Relaxed structures from a DFT study of Cl on S's site in free-standing monolayer 2H-MoS2

They can include metastable forms and reference structures, such as a clean host or a free molecule. Learned potentials proposed many of the starting structures, and made any amorphous part.

A slab (ClMo36S71, charge -1), relaxed in HSE06:
108
Lattice="18.902 0 0 -9.451 16.3696 0 0 0 19" pbc="T T F"
S 3.174 1.825 7.838
S 6.308 1.814 7.84
S 9.452 1.813 7.834
S 12.596 1.816 7.84
S 15.735 1.829 7.843
S 4.728 4.538 7.84
S 7.877 4.541 7.831
S 11.025 4.542 7.831
S 14.172 4.539 7.841
S -3.149 7.271 7.83
S -0.001 7.266 7.837
S 3.148 7.27 7.828
S 6.299 7.269 7.824
S 9.451 7.271 7.821
S 12.602 7.27 7.825
S -4.72 10 7.819
S -1.572 9.999 7.825
S 1.572 9.998 7.825
S 4.72 10 7.818
S 7.873 10.001 7.811
S 11.029 10.001 7.812
S -6.285 12.726 7.809
S -3.142 12.729 7.822
S 0.001 12.728 7.826
S 3.144 12.729 7.822
S 6.286 12.727 7.809
S 9.451 12.735 7.807
S -7.836 15.452 7.79
S -4.712 15.462 7.832
S -1.569 15.456 7.831
S 1.572 15.457 7.831
S 4.716 15.465 7.833
S 7.837 15.454 7.79
S 0.001 1.85 7.916
S -1.578 4.542 7.862
S 1.572 4.54 7.861
Mo -7.86 13.638 9.348
Mo 7.861 13.638 9.348
Mo 9.453 16.299 9.293
Mo 3.171 0.003 9.386
Mo 15.735 0.006 9.387
Mo 1.667 2.718 9.416
Mo 4.742 2.718 9.397
Mo 7.883 2.725 9.382
Mo 11.02 2.725 9.383
Mo 14.161 2.72 9.398
Mo 17.243 2.731 9.422
Mo -0.006 5.468 9.4
Mo 3.161 5.462 9.384
Mo 6.306 5.455 9.378
Mo 9.45 5.457 9.374
Mo 12.595 5.456 9.379
Mo 15.737 5.464 9.388
Mo -4.728 8.187 9.37
Mo -1.573 8.188 9.378
Mo 1.573 8.186 9.377
Mo 4.726 8.186 9.369
Mo 7.876 8.186 9.364
Mo 11.025 8.187 9.365
Mo -6.298 10.912 9.36
Mo -3.147 10.911 9.369
Mo 0 10.911 9.373
Mo 3.148 10.911 9.369
Mo 6.298 10.912 9.36
Mo 9.451 10.913 9.353
Mo -4.717 13.634 9.368
Mo -1.571 13.636 9.375
Mo 1.573 13.636 9.375
Mo 4.719 13.635 9.368
Mo -3.138 16.361 9.383
Mo 0.001 16.363 9.381
Mo 3.14 16.362 9.384
S 6.32 1.809 10.935
S 9.452 1.813 10.93
S 12.583 1.81 10.936
S 7.88 4.549 10.925
S 11.02 4.549 10.926
S -1.606 4.576 10.94
S 1.602 4.568 10.933
S 4.737 4.551 10.932
S 14.162 4.552 10.935
S -3.158 7.288 10.925
S 0 7.288 10.935
S 3.157 7.285 10.923
S 6.304 7.281 10.916
S 9.45 7.282 10.914
S 12.596 7.282 10.917
S -4.728 10.007 10.914
S -1.576 10.006 10.922
S 1.577 10.005 10.921
S 4.728 10.006 10.913
S 7.878 10.01 10.905
S 11.023 10.01 10.906
S -6.301 12.73 10.908
S -3.148 12.725 10.919
S 0.001 12.725 10.923
S 3.15 12.725 10.919
S 6.302 12.73 10.908
S 9.451 12.738 10.889
S -4.714 15.444 10.925
S -1.569 15.449 10.93
S 1.571 15.449 10.93
S 4.717 15.446 10.925
S -7.886 15.459 10.897
S 7.89 15.459 10.896
S 3.201 1.79 10.97
S 15.705 1.796 10.968
Cl -0.009 1.996 11.21

A slab (ClMo36S71, charge -2, net moment 1 μB), relaxed in HSE06:
108
Lattice="18.902 0 0 -9.451 16.3696 0 0 0 19" pbc="T T F"
S 12.591 1.811 7.745
S 15.722 1.807 7.718
S 11.022 4.544 7.746
S 14.176 4.544 7.74
S -1.563 4.574 7.732
S -3.147 7.286 7.739
S 9.447 7.272 7.748
S 12.603 7.273 7.742
S -4.723 10.004 7.743
S 7.872 10 7.746
S 11.026 10.004 7.741
S -6.289 12.728 7.738
S 6.29 12.725 7.744
S 9.449 12.731 7.74
S 7.852 15.439 7.717
S -7.846 15.456 7.731
S 4.715 15.454 7.745
S 0.008 1.822 7.824
S 3.126 1.839 7.808
S 6.292 1.821 7.771
S 9.443 1.815 7.755
S 1.582 4.515 7.808
S 4.719 4.542 7.778
S 7.871 4.543 7.76
S 0.007 7.266 7.766
S 3.148 7.265 7.771
S 6.297 7.272 7.76
S -1.57 10.002 7.752
S 1.575 10 7.759
S 4.719 9.997 7.755
S -3.148 12.736 7.752
S -0.003 12.729 7.755
S 3.145 12.726 7.752
S -4.729 15.47 7.765
S -1.578 15.46 7.759
S 1.568 15.457 7.753
Mo 17.265 2.746 9.237
Mo 9.436 16.305 9.237
Mo 3.157 0.005 9.322
Mo 4.731 2.73 9.33
Mo 7.877 2.726 9.306
Mo 11.023 2.726 9.294
Mo 14.169 2.72 9.283
Mo -3.151 5.468 9.279
Mo 0.01 5.458 9.323
Mo 3.155 5.458 9.33
Mo 6.303 5.457 9.311
Mo 9.453 5.455 9.295
Mo 12.601 5.453 9.285
Mo -4.724 8.185 9.286
Mo -1.577 8.185 9.297
Mo 1.573 8.187 9.311
Mo 4.725 8.186 9.306
Mo 7.877 8.186 9.295
Mo 11.028 8.184 9.287
Mo -6.299 10.913 9.286
Mo -3.149 10.913 9.293
Mo -0.001 10.912 9.3
Mo 3.149 10.912 9.301
Mo 6.298 10.91 9.293
Mo 9.449 10.912 9.284
Mo -7.866 13.634 9.278
Mo -4.726 13.638 9.296
Mo -1.576 13.64 9.3
Mo 1.572 13.639 9.299
Mo 4.718 13.639 9.293
Mo 7.866 13.637 9.282
Mo -3.148 16.365 9.311
Mo -0.001 16.368 9.301
Mo 3.145 16.363 9.293
Mo 6.293 16.363 9.29
Mo 1.587 2.736 9.396
S 9.455 1.817 10.846
S 12.603 1.815 10.836
S 15.753 1.813 10.831
S -1.594 4.535 10.828
S 7.886 4.547 10.848
S 11.032 4.548 10.836
S 14.179 4.544 10.823
S -3.155 7.275 10.835
S 6.307 7.283 10.848
S 9.455 7.277 10.836
S 12.604 7.272 10.829
S -4.729 10.001 10.833
S -1.578 10.002 10.841
S 1.573 10.01 10.85
S 4.727 10.007 10.845
S 7.88 10.007 10.836
S 11.026 10.006 10.829
S -6.303 12.726 10.835
S -3.152 12.729 10.841
S -0.003 12.729 10.845
S 3.15 12.731 10.844
S 6.3 12.733 10.836
S 9.451 12.734 10.822
S -7.895 15.448 10.828
S -1.57 15.454 10.85
S 1.576 15.459 10.844
S 4.722 15.457 10.837
S 7.872 15.462 10.832
S 3.188 1.807 10.886
S 6.314 1.815 10.859
S 1.585 4.585 10.887
S 4.737 4.553 10.871
S -0.008 7.283 10.855
S 3.154 7.288 10.859
S -4.722 15.448 10.855
Cl 0.165 1.911 11.283

A slab (ClMo36S71, charge +1), relaxed in HSE06:
108
Lattice="18.902 0 0 -9.451 16.3696 0 0 0 19" pbc="T T F"
S 3.14 1.835 7.922
S 6.297 1.822 7.904
S 9.45 1.82 7.898
S 12.603 1.822 7.904
S 15.76 1.835 7.922
S -1.586 4.529 7.922
S 1.584 4.529 7.922
S 4.726 4.547 7.91
S 7.875 4.548 7.899
S 11.025 4.548 7.899
S 14.175 4.547 7.909
S -3.153 7.27 7.904
S -0.001 7.26 7.908
S 3.152 7.27 7.904
S 6.301 7.274 7.899
S 9.45 7.275 7.898
S 12.599 7.274 7.899
S -4.728 10.002 7.898
S -1.577 9.998 7.898
S 1.575 9.998 7.898
S 4.727 10.002 7.898
S 7.876 10.002 7.899
S 11.024 10.002 7.899
S -6.306 12.732 7.904
S -3.156 12.733 7.898
S -0.001 12.731 7.896
S 3.154 12.733 7.898
S 6.305 12.732 7.904
S 9.45 12.73 7.909
S -7.897 15.459 7.922
S -4.739 15.467 7.908
S -1.58 15.463 7.898
S 1.578 15.462 7.898
S 4.736 15.466 7.908
S 7.894 15.459 7.922
S -0.001 1.818 7.972
Mo 6.297 0.002 9.45
Mo 9.45 0.001 9.445
Mo 12.602 0.002 9.45
Mo 7.876 2.73 9.448
Mo 11.024 2.73 9.448
Mo 9.45 5.457 9.447
Mo -1.578 8.181 9.45
Mo 1.576 8.181 9.45
Mo 4.727 8.184 9.448
Mo 7.876 8.184 9.447
Mo 11.025 8.184 9.447
Mo 14.173 8.184 9.448
Mo -3.152 10.912 9.445
Mo -0.001 10.911 9.444
Mo 3.15 10.912 9.445
Mo 6.301 10.91 9.448
Mo 12.599 10.91 9.448
Mo -4.73 13.641 9.45
Mo -1.578 13.641 9.444
Mo 1.576 13.641 9.444
Mo 4.728 13.641 9.45
Mo 3.138 0.006 9.463
Mo 15.761 0.005 9.463
Mo 1.594 2.739 9.487
Mo 4.731 2.73 9.463
Mo 14.17 2.73 9.463
Mo 17.306 2.739 9.487
Mo -0.001 5.443 9.463
Mo 3.155 5.46 9.463
Mo 6.304 5.458 9.452
Mo 12.597 5.458 9.452
Mo 15.745 5.46 9.463
Mo 9.45 10.908 9.451
Mo 7.874 13.634 9.463
Mo 11.026 13.634 9.463
Mo 9.45 16.346 9.487
S 3.173 1.819 11.017
S 6.311 1.817 11.002
S 9.45 1.818 10.995
S 12.589 1.817 11.002
S 15.727 1.819 11.017
S 7.879 4.548 10.998
S 11.021 4.548 10.998
S -1.589 4.566 11.017
S 1.587 4.566 11.017
S 4.737 4.554 11.008
S 14.163 4.554 11.008
S -3.156 7.285 11.002
S -0.001 7.275 11
S 3.155 7.285 11.002
S 6.303 7.278 10.998
S 9.45 7.275 10.996
S 12.597 7.278 10.998
S -4.726 10.003 10.995
S -1.576 10.004 10.993
S 1.574 10.004 10.993
S 4.724 10.003 10.995
S 7.874 9.999 10.998
S 11.026 9.999 10.998
S -6.295 12.722 11.001
S -3.15 12.731 10.993
S -0.001 12.731 10.99
S 3.148 12.731 10.993
S 6.293 12.722 11.002
S 9.45 12.716 11.008
S -7.866 15.438 11.017
S 7.864 15.438 11.017
S -4.726 15.459 11
S -1.575 15.459 10.993
S 1.573 15.459 10.993
S 4.724 15.459 11
Cl -0.001 1.818 11.104

A slab (ClMo36S71, net moment 1 μB), relaxed in HSE06:
108
Lattice="18.902 0 0 -9.451 16.3696 0 0 0 19" pbc="T T F"
S 9.443 1.817 7.839
S 12.586 1.812 7.829
S 15.718 1.797 7.809
S 7.87 4.548 7.846
S 11.019 4.548 7.833
S -1.573 4.588 7.809
S 14.171 4.55 7.826
S -3.152 7.292 7.829
S 9.446 7.278 7.843
S 12.597 7.281 7.833
S -4.728 10.011 7.839
S -1.573 10.008 7.842
S 11.022 10.008 7.846
S -3.154 12.737 7.844
S 0 12.732 7.845
S -1.581 15.461 7.844
S 1.573 15.457 7.842
S 0.004 1.816 7.925
S 3.133 1.834 7.885
S 6.294 1.821 7.853
S 1.587 4.523 7.885
S 4.722 4.547 7.864
S 0.009 7.274 7.852
S 3.151 7.269 7.862
S 6.298 7.275 7.853
S 1.578 10.003 7.851
S 4.726 10.003 7.855
S 7.875 10.006 7.853
S -6.306 12.737 7.852
S 3.152 12.73 7.851
S 6.307 12.735 7.862
S 9.45 12.735 7.864
S -7.897 15.467 7.884
S -4.738 15.467 7.858
S 4.731 15.453 7.852
S 7.902 15.462 7.885
Mo 17.26 2.767 9.311
Mo 3.147 0.002 9.422
Mo 6.3 0.001 9.399
Mo 9.449 0 9.389
Mo 12.597 0 9.388
Mo 4.734 2.729 9.415
Mo 7.877 2.728 9.393
Mo 11.021 2.728 9.382
Mo 14.161 2.724 9.369
Mo -3.154 5.472 9.369
Mo 0.006 5.459 9.404
Mo 3.155 5.457 9.421
Mo 6.303 5.457 9.403
Mo 9.45 5.457 9.388
Mo 12.597 5.459 9.375
Mo -4.728 8.189 9.382
Mo -1.578 8.188 9.388
Mo 1.575 8.188 9.403
Mo 4.727 8.185 9.404
Mo 7.876 8.185 9.397
Mo 11.026 8.185 9.388
Mo -6.3 10.912 9.393
Mo -3.151 10.915 9.389
Mo -0.001 10.915 9.393
Mo 3.149 10.914 9.401
Mo 6.301 10.912 9.404
Mo 9.451 10.911 9.403
Mo -7.872 13.633 9.415
Mo -4.726 13.642 9.399
Mo -1.577 13.642 9.392
Mo 1.574 13.641 9.393
Mo 4.722 13.64 9.403
Mo 7.878 13.637 9.421
Mo 6.302 16.363 9.404
Mo 1.595 2.732 9.461
Mo 9.458 16.35 9.461
S 6.316 1.816 10.95
S 9.455 1.819 10.936
S 12.597 1.823 10.929
S 15.748 1.837 10.919
S -1.593 4.541 10.919
S 7.884 4.547 10.942
S 11.03 4.547 10.929
S 14.175 4.548 10.913
S -3.156 7.277 10.929
S -0.007 7.282 10.945
S 6.305 7.277 10.949
S 9.456 7.273 10.938
S 12.603 7.272 10.929
S -4.724 10 10.936
S -1.579 10.004 10.937
S 1.571 10.008 10.947
S 7.877 9.999 10.949
S 11.031 9.997 10.942
S -6.29 12.72 10.95
S -3.148 12.73 10.94
S -0.003 12.733 10.94
S 3.144 12.733 10.947
S -1.572 15.459 10.94
S 1.573 15.463 10.937
S 4.717 15.463 10.945
S 3.189 1.816 10.976
S 1.576 4.574 10.971
S 4.739 4.551 10.962
S 3.152 7.286 10.956
S 4.724 10.004 10.95
S 6.292 12.725 10.956
S 9.454 12.718 10.962
S -7.854 15.428 10.976
S 7.853 15.446 10.971
S -4.717 15.455 10.953
Cl 0.132 1.742 11.191

A slab (ClMo36S71, charge -1, net moment 2 μB), relaxed in HSE06:
108
Lattice="18.902 0 0 -9.451 16.3696 0 0 0 19" pbc="T T F"
S 3.175 1.791 7.798
S 6.311 1.808 7.814
S 9.454 1.815 7.822
S 12.603 1.818 7.831
S 4.722 4.545 7.814
S 7.877 4.545 7.817
S 11.029 4.547 7.827
S -1.592 4.562 7.84
S 1.564 4.582 7.798
S 14.18 4.553 7.841
S -3.151 7.282 7.841
S -0.008 7.284 7.835
S 3.146 7.289 7.815
S 6.3 7.277 7.817
S 9.453 7.276 7.824
S 12.604 7.278 7.833
S -4.722 10.005 7.836
S -1.576 10.008 7.834
S 1.573 10.01 7.826
S 4.724 10.008 7.822
S 7.878 10.006 7.828
S 11.029 10.004 7.833
S -6.296 12.727 7.841
S -3.147 12.729 7.834
S 0.001 12.733 7.829
S 3.15 12.735 7.828
S 6.301 12.733 7.832
S 9.457 12.731 7.842
S -7.872 15.439 7.841
S -4.723 15.449 7.835
S -1.571 15.454 7.826
S 1.578 15.459 7.828
S 4.729 15.462 7.837
S -0.023 1.806 7.91
S 15.753 1.819 7.858
S 7.878 15.46 7.859
Mo 1.635 2.764 9.304
Mo 4.735 2.716 9.355
Mo 7.877 2.726 9.365
Mo 11.022 2.727 9.373
Mo 14.163 2.733 9.387
Mo -1.617 2.8 9.411
Mo -3.152 5.472 9.397
Mo -0.012 5.471 9.388
Mo 3.145 5.47 9.355
Mo 6.299 5.456 9.359
Mo 9.448 5.455 9.369
Mo 12.598 5.46 9.38
Mo -4.727 8.191 9.384
Mo -1.575 8.197 9.385
Mo 1.576 8.194 9.372
Mo 4.724 8.187 9.365
Mo 7.873 8.183 9.369
Mo 11.025 8.184 9.377
Mo -6.296 10.908 9.384
Mo -3.146 10.915 9.384
Mo 0.002 10.917 9.378
Mo 3.149 10.915 9.373
Mo 6.298 10.91 9.373
Mo 9.453 10.908 9.381
Mo -7.863 13.631 9.398
Mo -4.715 13.635 9.385
Mo -1.571 13.641 9.378
Mo 1.575 13.641 9.376
Mo 4.72 13.64 9.38
Mo 7.874 13.626 9.387
Mo 9.489 16.297 9.412
Mo -6.295 16.352 9.388
Mo -3.142 16.365 9.372
Mo 0.001 16.367 9.373
Mo 3.147 16.366 9.38
Mo 6.288 16.361 9.399
S 3.147 1.829 10.903
S 6.302 1.819 10.913
S 9.447 1.819 10.917
S 12.588 1.818 10.926
S 15.719 1.829 10.935
S 1.582 4.54 10.904
S 4.72 4.543 10.896
S 7.869 4.546 10.911
S 11.019 4.546 10.92
S 14.166 4.553 10.933
S -3.153 7.293 10.936
S 0.006 7.29 10.928
S 3.151 7.276 10.913
S 6.296 7.27 10.911
S 9.445 7.271 10.918
S 12.597 7.277 10.928
S -4.722 10.005 10.932
S -1.57 10.012 10.932
S 1.578 10.007 10.923
S 4.723 9.999 10.918
S 7.872 9.997 10.92
S 11.026 9.998 10.928
S -6.287 12.72 10.936
S -3.141 12.732 10.932
S 0.003 12.734 10.926
S 3.147 12.729 10.925
S 6.293 12.72 10.927
S 9.451 12.718 10.934
S 7.867 15.425 10.937
S -4.71 15.457 10.928
S -1.571 15.461 10.923
S 1.571 15.459 10.924
S 4.713 15.453 10.935
S -1.579 4.596 10.965
S -7.837 15.432 10.965
Cl -0.13 1.741 11.202

A slab (ClMo36S71, charge -1, net moment 2 μB), relaxed in HSE06:
108
Lattice="18.902 0 0 -9.451 16.3696 0 0 0 19" pbc="T T F"
S 3.17 1.794 7.745
S 15.734 1.795 7.746
S -1.581 4.579 7.735
S 1.58 4.579 7.735
S 0 1.808 7.835
S 6.309 1.809 7.751
S 9.451 1.813 7.755
S 12.593 1.809 7.751
S 4.725 4.547 7.754
S 7.876 4.545 7.753
S 11.026 4.545 7.754
S 14.177 4.547 7.754
S -3.151 7.289 7.757
S 0 7.288 7.761
S 3.151 7.289 7.757
S 6.301 7.279 7.758
S 9.451 7.277 7.76
S 12.602 7.279 7.759
S -4.726 10.01 7.767
S -1.575 10.012 7.764
S 1.576 10.012 7.764
S 4.726 10.01 7.766
S 7.877 10.007 7.77
S 11.025 10.007 7.77
S -6.305 12.736 7.78
S -3.152 12.734 7.769
S 0 12.734 7.766
S 3.152 12.734 7.769
S 6.305 12.736 7.78
S 9.451 12.734 7.787
S -7.902 15.465 7.815
S -4.734 15.454 7.775
S -1.576 15.455 7.762
S 1.576 15.455 7.762
S 4.734 15.454 7.775
S 7.902 15.465 7.815
Mo 4.738 2.72 9.294
Mo 7.878 2.724 9.301
Mo 11.024 2.724 9.301
Mo 14.164 2.72 9.294
Mo 1.624 2.771 9.254
Mo 17.28 2.773 9.255
Mo -3.149 5.469 9.299
Mo 0 5.47 9.308
Mo 3.149 5.469 9.299
Mo 6.302 5.456 9.299
Mo 9.451 5.454 9.302
Mo 12.6 5.456 9.3
Mo -4.726 8.188 9.308
Mo -1.576 8.195 9.309
Mo 1.576 8.195 9.308
Mo 4.726 8.188 9.308
Mo 7.875 8.183 9.309
Mo 11.027 8.183 9.309
Mo -6.299 10.911 9.319
Mo -3.149 10.916 9.315
Mo 0 10.918 9.313
Mo 3.149 10.916 9.315
Mo 6.299 10.911 9.319
Mo 9.451 10.908 9.324
Mo -4.72 13.639 9.323
Mo -1.574 13.641 9.314
Mo 1.574 13.641 9.314
Mo 4.721 13.639 9.323
Mo 7.875 13.631 9.341
Mo 11.027 13.631 9.341
Mo -6.299 16.358 9.334
Mo -3.147 16.367 9.31
Mo 0 16.367 9.307
Mo 3.147 16.367 9.31
Mo 6.3 16.357 9.335
Mo 9.451 16.344 9.401
S 3.153 1.838 10.844
S 15.749 1.839 10.844
S 4.724 4.544 10.839
S 7.875 4.544 10.847
S 11.027 4.544 10.847
S 14.178 4.544 10.84
S -1.572 4.552 10.85
S 1.572 4.551 10.848
S 6.304 1.82 10.851
S 9.451 1.819 10.85
S 12.598 1.82 10.851
S -3.15 7.278 10.854
S 0 7.284 10.854
S 3.15 7.277 10.854
S 6.299 7.269 10.852
S 9.451 7.268 10.853
S 12.603 7.269 10.853
S -4.722 10 10.862
S -1.574 10.007 10.861
S 1.574 10.006 10.861
S 4.722 10 10.861
S 7.873 9.994 10.864
S 11.029 9.994 10.864
S -6.289 12.72 10.874
S -3.144 12.731 10.866
S 0 12.734 10.862
S 3.144 12.731 10.866
S 6.289 12.72 10.874
S 9.451 12.715 10.885
S -7.847 15.43 10.899
S 7.848 15.429 10.899
S -4.713 15.459 10.87
S -1.572 15.462 10.858
S 1.572 15.462 10.858
S 4.714 15.459 10.87
Cl -0.002 1.637 11.265

A slab (ClMo36S71, charge +1), relaxed in rev-vdW-DF2:
108
Lattice="19.0201 0 0 -9.5101 16.4719 0 0 0 19" pbc="T T F"
S 3.162 1.847 7.904
S 6.337 1.835 7.887
S 9.509 1.833 7.88
S 12.683 1.835 7.884
S 15.859 1.847 7.9
S -1.595 4.56 7.901
S 1.595 4.56 7.903
S 4.756 4.576 7.892
S 7.925 4.577 7.882
S 11.094 4.577 7.88
S 14.263 4.577 7.889
S -3.173 7.317 7.885
S 0 7.308 7.889
S 3.173 7.316 7.886
S 6.342 7.319 7.881
S 9.51 7.32 7.879
S 12.678 7.321 7.88
S -4.757 10.065 7.88
S -1.586 10.062 7.88
S 1.586 10.062 7.88
S 4.758 10.065 7.879
S 7.927 10.064 7.881
S 11.094 10.065 7.881
S -6.345 12.812 7.887
S -3.175 12.813 7.881
S -0.001 12.812 7.878
S 3.175 12.813 7.879
S 6.346 12.812 7.884
S 9.511 12.81 7.891
S -7.943 15.557 7.904
S -4.767 15.564 7.891
S -1.589 15.56 7.881
S 1.588 15.56 7.879
S 4.767 15.563 7.887
S 7.946 15.557 7.901
S 0 1.831 7.951
Mo 9.51 0.002 9.447
Mo 11.094 2.748 9.449
Mo 9.51 5.491 9.449
Mo 7.926 8.235 9.449
Mo 11.094 8.235 9.449
Mo 14.262 8.236 9.45
Mo -3.172 10.98 9.448
Mo 0 10.98 9.446
Mo 3.172 10.98 9.447
Mo 6.342 10.978 9.449
Mo -1.587 13.727 9.447
Mo 1.587 13.727 9.445
Mo 3.159 0.007 9.466
Mo 6.338 0.004 9.454
Mo 12.683 0.003 9.45
Mo 15.862 0.007 9.461
Mo 4.761 2.75 9.467
Mo 7.927 2.748 9.451
Mo 14.259 2.749 9.462
Mo 1.604 2.757 9.487
Mo 17.415 2.757 9.485
Mo -0.001 5.478 9.463
Mo 3.176 5.494 9.466
Mo 6.344 5.493 9.454
Mo 12.676 5.493 9.452
Mo 15.843 5.495 9.463
Mo -1.587 8.232 9.452
Mo 1.587 8.232 9.452
Mo 4.758 8.236 9.45
Mo 9.51 10.976 9.454
Mo 12.678 10.979 9.451
Mo -4.759 13.727 9.454
Mo 4.76 13.727 9.45
Mo 7.926 13.72 9.464
Mo 11.095 13.719 9.466
Mo 9.511 16.451 9.487
S 3.192 1.833 11.04
S 6.352 1.83 11.026
S 9.511 1.83 11.017
S 12.669 1.83 11.022
S 15.826 1.832 11.037
S -1.599 4.595 11.037
S 1.597 4.595 11.038
S 4.768 4.584 11.032
S 7.93 4.577 11.021
S 11.091 4.577 11.019
S 14.252 4.583 11.028
S -3.176 7.331 11.023
S 0 7.321 11.022
S 3.176 7.331 11.024
S 6.344 7.324 11.02
S 9.51 7.32 11.018
S 12.676 7.323 11.019
S -4.755 10.066 11.018
S -1.585 10.067 11.016
S 1.585 10.067 11.015
S 4.756 10.067 11.017
S 7.924 10.061 11.02
S 11.096 10.061 11.02
S -6.335 12.802 11.025
S -3.169 12.811 11.017
S 0.001 12.812 11.013
S 3.17 12.812 11.014
S 6.334 12.802 11.023
S 9.51 12.796 11.031
S -7.915 15.536 11.039
S 7.916 15.537 11.038
S -4.755 15.557 11.024
S -1.584 15.556 11.017
S 1.586 15.556 11.014
S 4.757 15.557 11.02
Cl -0.002 1.831 11.122
